Relaxed crystal structures

HfRu3B (Pm-3m), relaxed in r2SCAN:
{"group": "Pm-3m", "cell": {"a": 4.091}, "sites": [["Hf", "1a", 0, 0, 0], ["Ru", "3c", 0, 0.5, 0.5], ["B", "1b", 0.5, 0.5, 0.5]]}
